Relaxed structures: F-43m GaAs(110) on P-3m1 SrMg2N2(0001)

5 cells of GaAs(110) on 10 of SrMg2N2(0001), with [1-1-1] along [5-4-10]; the film is strained by +4.5% and −4.7% in the plane and −0.5% along its normal. The learned potential PET-MAD placed the film on the substrate, for up to three pairs of terminations. DFT then relaxed up to 6 Å on each side of the interface, with the rest of the substrate held and the rest of the film rigid, and the same atoms of each slab alone.

The interface (60 As, 60 Ga, 60 Mg, 60 N and 30 Sr atoms), relaxed in r2SCAN+rVV10:
270
Lattice="-1.8013 9.36 0 -10.808 -6.24 0 0 0 56" pbc="T T F"
Mg -9.007 -5.199 6.932
Mg -10.809 -2.079 6.932
Mg -7.206 -2.079 6.932
Mg -3.603 -2.079 6.932
Mg -9.007 1.041 6.932
Mg -5.405 1.041 6.932
Mg -1.802 1.041 6.932
Mg -7.206 4.161 6.932
Mg -3.603 4.161 6.932
Mg -1.802 7.281 6.932
N -10.808 -4.161 7.516
N -7.206 -4.161 7.516
N -9.007 -1.041 7.516
N -5.404 -1.041 7.516
N -1.802 -1.041 7.516
N -10.808 2.079 7.516
N -7.206 2.079 7.516
N -3.603 2.079 7.516
N -5.404 5.199 7.516
N -1.802 5.199 7.516
Sr -10.799 -6.234 9.285
Sr -8.998 -3.114 9.285
Sr -5.395 -3.114 9.285
Sr -10.799 0.006 9.285
Sr -7.196 0.006 9.285
Sr -3.594 0.006 9.285
Sr -8.998 3.126 9.285
Sr -5.395 3.126 9.285
Sr -1.792 3.126 9.285
Sr -3.594 6.246 9.285
N -10.806 -2.08 11.076
N -7.203 -2.08 11.076
N -9.005 1.04 11.076
N -5.402 1.04 11.076
N -1.799 1.04 11.076
N -10.806 4.16 11.076
N -7.203 4.16 11.076
N -3.601 4.16 11.076
N -5.402 7.28 11.076
N -1.799 7.28 11.076
Mg -10.808 -4.16 11.626
Mg -7.205 -4.16 11.626
Mg -9.007 -1.04 11.626
Mg -5.404 -1.04 11.626
Mg -1.801 -1.04 11.626
Mg -10.808 2.08 11.626
Mg -7.205 2.08 11.626
Mg -3.603 2.08 11.626
Mg -5.404 5.2 11.626
Mg -1.801 5.2 11.626
Mg -9.007 -5.2 13.28
Mg -10.808 -2.08 13.28
Mg -7.205 -2.08 13.28
Mg -3.603 -2.08 13.28
Mg -9.007 1.04 13.28
Mg -5.404 1.04 13.28
Mg -1.801 1.04 13.28
Mg -7.205 4.16 13.28
Mg -3.603 4.16 13.28
Mg -1.801 7.28 13.28
N -10.808 -4.16 13.841
N -7.205 -4.16 13.841
N -9.007 -1.04 13.841
N -5.404 -1.04 13.841
N -1.801 -1.04 13.841
N -10.808 2.08 13.841
N -7.205 2.08 13.841
N -3.603 2.08 13.841
N -5.404 5.2 13.841
N -1.801 5.2 13.841
Sr -9.007 -3.12 15.62
Sr -5.404 -3.12 15.62
Sr -10.808 0 15.62
Sr -7.205 0 15.62
Sr -3.603 0 15.62
Sr 0 0 15.62
Sr -9.007 3.12 15.62
Sr -5.404 3.12 15.62
Sr -1.801 3.12 15.62
Sr -3.603 6.24 15.62
N -9.007 -5.2 17.398
N -10.808 -2.08 17.398
N -7.205 -2.08 17.398
N -3.603 -2.08 17.398
N -9.007 1.04 17.398
N -5.404 1.04 17.398
N -1.801 1.04 17.398
N -7.205 4.16 17.398
N -3.603 4.16 17.398
N -1.801 7.28 17.398
Mg -10.808 -4.16 17.96
Mg -7.205 -4.16 17.96
Mg -9.007 -1.04 17.96
Mg -5.404 -1.04 17.96
Mg -1.801 -1.04 17.96
Mg -10.808 2.08 17.96
Mg -7.205 2.08 17.96
Mg -3.603 2.08 17.96
Mg -5.404 5.2 17.96
Mg -1.801 5.2 17.96
Mg -9.01 -5.198 19.627
Mg -10.824 -2.073 19.627
Mg -7.196 -2.078 19.615
Mg -3.594 -2.074 19.616
Mg -9.017 1.024 19.621
Mg -5.405 1.037 19.622
Mg -1.81 1.054 19.62
Mg -7.196 4.16 19.617
Mg -3.597 4.165 19.617
Mg -1.796 7.264 19.629
N -10.798 -4.16 20.196
N -7.218 -4.167 20.191
N -9.008 -1.059 20.191
N -5.404 -1.039 20.155
N -1.784 -1.028 20.184
N -10.804 2.084 20.197
N -7.23 2.08 20.181
N -3.605 2.083 20.159
N -5.399 5.205 20.151
N -1.799 5.201 20.174
Sr -9.008 -3.025 21.939
Sr -0.075 -0.04 21.927
Sr -8.948 3.079 21.92
Sr -5.372 3.119 21.948
Sr -7.189 6.226 21.911
Sr -10.813 0.023 22.032
Sr -7.203 -0.015 21.969
Sr -3.608 0.016 21.969
Sr -1.804 3.123 21.992
Sr -3.615 6.236 21.989
N -7.204 4.137 23.521
N -7.185 -2.108 23.613
N -5.415 1.018 23.602
N -1.795 1.067 23.635
N -1.804 7.308 23.608
N -10.818 -2.115 23.731
N -3.618 -2.087 23.709
N -3.619 4.182 23.723
N -9.013 1.042 23.79
Mg -5.408 -1.054 24.253
Mg -1.807 -1.003 24.336
Mg -7.179 2.093 24.275
Mg -5.441 5.185 24.319
Mg -1.828 5.218 24.344
Mg -8.969 -1.084 24.442
Mg -3.64 2.096 24.356
Mg -8.771 5.287 24.403
Mg -10.935 -4.137 24.481
Mg -10.851 1.915 24.577
N -10.832 4.121 24.795
Ga -8.633 -4.824 26.605
As -8.914 -2.352 26.882
As -11.846 0.187 26.891
As -5.023 1.952 26.858
As -7.899 4.53 26.897
As -2.131 -0.516 26.988
Ga -11.188 -2.038 27.429
Ga -7.347 2.292 27.438
Ga -4.424 -0.248 27.534
Ga -3.33 6.626 27.547
As -11.314 3.541 28.826
Ga -8.096 -1.456 28.972
Ga -1.115 0.479 28.993
As -8.518 0.937 29.04
Ga -10.955 1.161 29
As -1.673 2.841 28.98
Ga -4.117 2.919 28.966
Ga -7.05 5.419 28.987
As -5.663 -1.565 29.085
As -4.599 5.283 29.062
Ga -8.62 -4.851 30.927
As -9.048 -2.465 30.994
Ga -11.484 -2.33 30.988
As -2.17 -0.567 30.974
Ga -4.607 -0.457 31.026
As -11.919 0.055 30.98
As -5.076 1.91 30.993
Ga -7.513 2.035 31.01
As -7.98 4.402 31.008
Ga -3.547 6.408 31.012
As -5.62 -1.523 32.972
Ga -8.059 -1.403 32.971
Ga -1.214 0.469 32.971
As -8.502 0.973 32.972
Ga -10.941 1.093 32.971
As -1.657 2.845 32.972
Ga -4.096 2.965 32.971
As -11.384 3.469 32.972
As -4.54 5.341 32.972
Ga -6.978 5.461 32.971
Ga -8.6 -4.835 34.958
As -9.043 -2.459 34.958
Ga -11.482 -2.339 34.958
As -2.198 -0.587 34.958
Ga -4.637 -0.467 34.958
As -11.925 0.037 34.958
As -5.08 1.909 34.958
Ga -7.519 2.029 34.958
As -7.962 4.405 34.958
Ga -3.556 6.397 34.958
As -5.62 -1.523 36.945
Ga -8.059 -1.403 36.945
Ga -1.214 0.469 36.945
As -8.502 0.973 36.945
Ga -10.941 1.093 36.945
As -1.657 2.845 36.945
Ga -4.096 2.965 36.945
As -11.384 3.469 36.945
As -4.54 5.341 36.945
Ga -6.978 5.461 36.945
Ga -8.6 -4.835 38.932
As -9.043 -2.459 38.932
Ga -11.482 -2.339 38.932
As -2.198 -0.587 38.932
Ga -4.637 -0.467 38.932
As -11.925 0.037 38.932
As -5.08 1.909 38.932
Ga -7.519 2.029 38.932
As -7.962 4.405 38.932
Ga -3.556 6.397 38.932
As -5.62 -1.523 40.919
Ga -8.059 -1.403 40.918
Ga -1.214 0.469 40.918
As -8.502 0.973 40.919
Ga -10.941 1.093 40.918
As -1.657 2.845 40.919
Ga -4.096 2.965 40.918
As -11.384 3.469 40.919
As -4.54 5.341 40.919
Ga -6.978 5.461 40.918
Ga -8.6 -4.835 42.905
As -9.043 -2.459 42.905
Ga -11.482 -2.339 42.905
As -2.198 -0.587 42.905
Ga -4.637 -0.467 42.905
As -11.925 0.037 42.905
As -5.08 1.909 42.905
Ga -7.519 2.029 42.905
As -7.962 4.405 42.905
Ga -3.556 6.397 42.905
As -5.6 -1.507 44.905
Ga -8.046 -1.394 44.871
Ga -1.2 0.478 44.871
As -8.483 0.989 44.905
Ga -10.928 1.102 44.871
As -1.637 2.86 44.905
Ga -4.082 2.974 44.871
As -11.365 3.485 44.905
As -4.52 5.356 44.905
Ga -6.965 5.47 44.871
As -9.044 -2.47 46.854
As -2.199 -0.598 46.854
As -11.926 0.026 46.854
As -5.081 1.898 46.854
As -7.963 4.394 46.854
Ga -8.604 -4.847 46.96
Ga -11.486 -2.351 46.96
Ga -4.641 -0.479 46.96
Ga -7.523 2.017 46.96
Ga -3.56 6.385 46.96
Ga -7.778 -1.101 48.387
Ga -0.933 0.771 48.387
Ga -10.66 1.395 48.387
Ga -3.815 3.267 48.387
Ga -6.697 5.763 48.387
As -5.51 -1.403 49.082
As -8.392 1.093 49.082
As -1.547 2.965 49.082
As -11.274 3.589 49.082
As -4.429 5.461 49.082

The strained slab of F-43m GaAs(110) alone (60 As and 60 Ga atoms), relaxed in r2SCAN+rVV10:
120
Lattice="-1.8013 9.36 0 -10.808 -6.24 0 0 0 35.84" pbc="T T F"
As -8.937 -2.326 6.776
As -2.092 -0.456 6.777
As -11.82 0.17 6.777
As -4.974 2.041 6.776
As -7.856 4.538 6.777
Ga -8.323 -4.52 7.47
Ga -11.206 -2.024 7.471
Ga -4.36 -0.153 7.47
Ga -7.242 2.344 7.47
Ga -3.279 6.71 7.471
Ga -8.069 -1.403 8.897
Ga -1.224 0.469 8.897
Ga -10.951 1.094 8.897
Ga -4.106 2.965 8.897
Ga -6.988 5.463 8.897
As -5.627 -1.522 9.002
As -8.508 0.973 9.003
As -1.664 2.845 9.002
As -11.391 3.469 9.003
As -4.546 5.341 9.003
Ga -8.592 -4.815 10.987
As -9.028 -2.431 10.953
Ga -11.474 -2.319 10.988
As -2.183 -0.56 10.953
Ga -4.629 -0.448 10.987
As -11.91 0.064 10.953
As -5.065 1.936 10.953
Ga -7.511 2.048 10.988
As -7.947 4.432 10.952
Ga -3.548 6.416 10.987
As -5.625 -1.511 12.954
Ga -8.064 -1.391 12.953
Ga -1.219 0.481 12.953
As -8.508 0.984 12.954
Ga -10.946 1.105 12.953
As -1.662 2.857 12.954
Ga -4.101 2.977 12.953
As -11.39 3.481 12.954
As -4.545 5.352 12.954
Ga -6.984 5.473 12.953
Ga -8.605 -4.823 14.94
As -9.048 -2.447 14.94
Ga -11.487 -2.327 14.94
As -2.203 -0.575 14.94
Ga -4.642 -0.455 14.94
As -11.93 0.049 14.94
As -5.085 1.921 14.94
Ga -7.524 2.041 14.94
As -7.967 4.417 14.94
Ga -3.561 6.409 14.94
As -5.625 -1.511 16.927
Ga -8.064 -1.391 16.927
Ga -1.219 0.481 16.927
As -8.508 0.984 16.927
Ga -10.946 1.105 16.927
As -1.662 2.857 16.927
Ga -4.101 2.977 16.927
As -11.39 3.481 16.927
As -4.545 5.352 16.927
Ga -6.984 5.473 16.927
Ga -8.605 -4.823 18.913
As -9.048 -2.447 18.914
Ga -11.487 -2.327 18.913
As -2.203 -0.575 18.914
Ga -4.642 -0.455 18.913
As -11.93 0.049 18.914
As -5.085 1.921 18.914
Ga -7.524 2.041 18.913
As -7.967 4.417 18.914
Ga -3.561 6.409 18.913
As -5.625 -1.511 20.901
Ga -8.064 -1.391 20.9
Ga -1.219 0.481 20.9
As -8.508 0.984 20.901
Ga -10.946 1.105 20.9
As -1.662 2.857 20.901
Ga -4.101 2.977 20.9
As -11.39 3.481 20.901
As -4.545 5.352 20.901
Ga -6.984 5.473 20.9
Ga -8.605 -4.823 22.887
As -9.048 -2.447 22.887
Ga -11.487 -2.327 22.887
As -2.203 -0.575 22.887
Ga -4.642 -0.455 22.887
As -11.93 0.049 22.887
As -5.085 1.921 22.887
Ga -7.524 2.041 22.887
As -7.967 4.417 22.887
Ga -3.561 6.409 22.887
As -5.606 -1.496 24.887
Ga -8.051 -1.383 24.853
Ga -1.206 0.489 24.853
As -8.488 1 24.887
Ga -10.933 1.113 24.853
As -1.643 2.872 24.887
Ga -4.088 2.985 24.853
As -11.37 3.496 24.887
As -4.525 5.368 24.887
Ga -6.97 5.481 24.853
As -9.049 -2.459 26.836
As -2.204 -0.587 26.836
As -11.932 0.037 26.836
As -5.087 1.909 26.836
As -7.969 4.405 26.836
Ga -8.609 -4.835 26.942
Ga -11.491 -2.339 26.942
Ga -4.646 -0.467 26.942
Ga -7.528 2.029 26.942
Ga -3.565 6.397 26.942
Ga -7.783 -1.09 28.369
Ga -0.938 0.782 28.369
Ga -10.665 1.406 28.369
Ga -3.82 3.278 28.369
Ga -6.703 5.774 28.369
As -5.515 -1.391 29.064
As -8.397 1.105 29.064
As -1.552 2.977 29.064
As -11.279 3.6 29.064
As -4.434 5.473 29.064
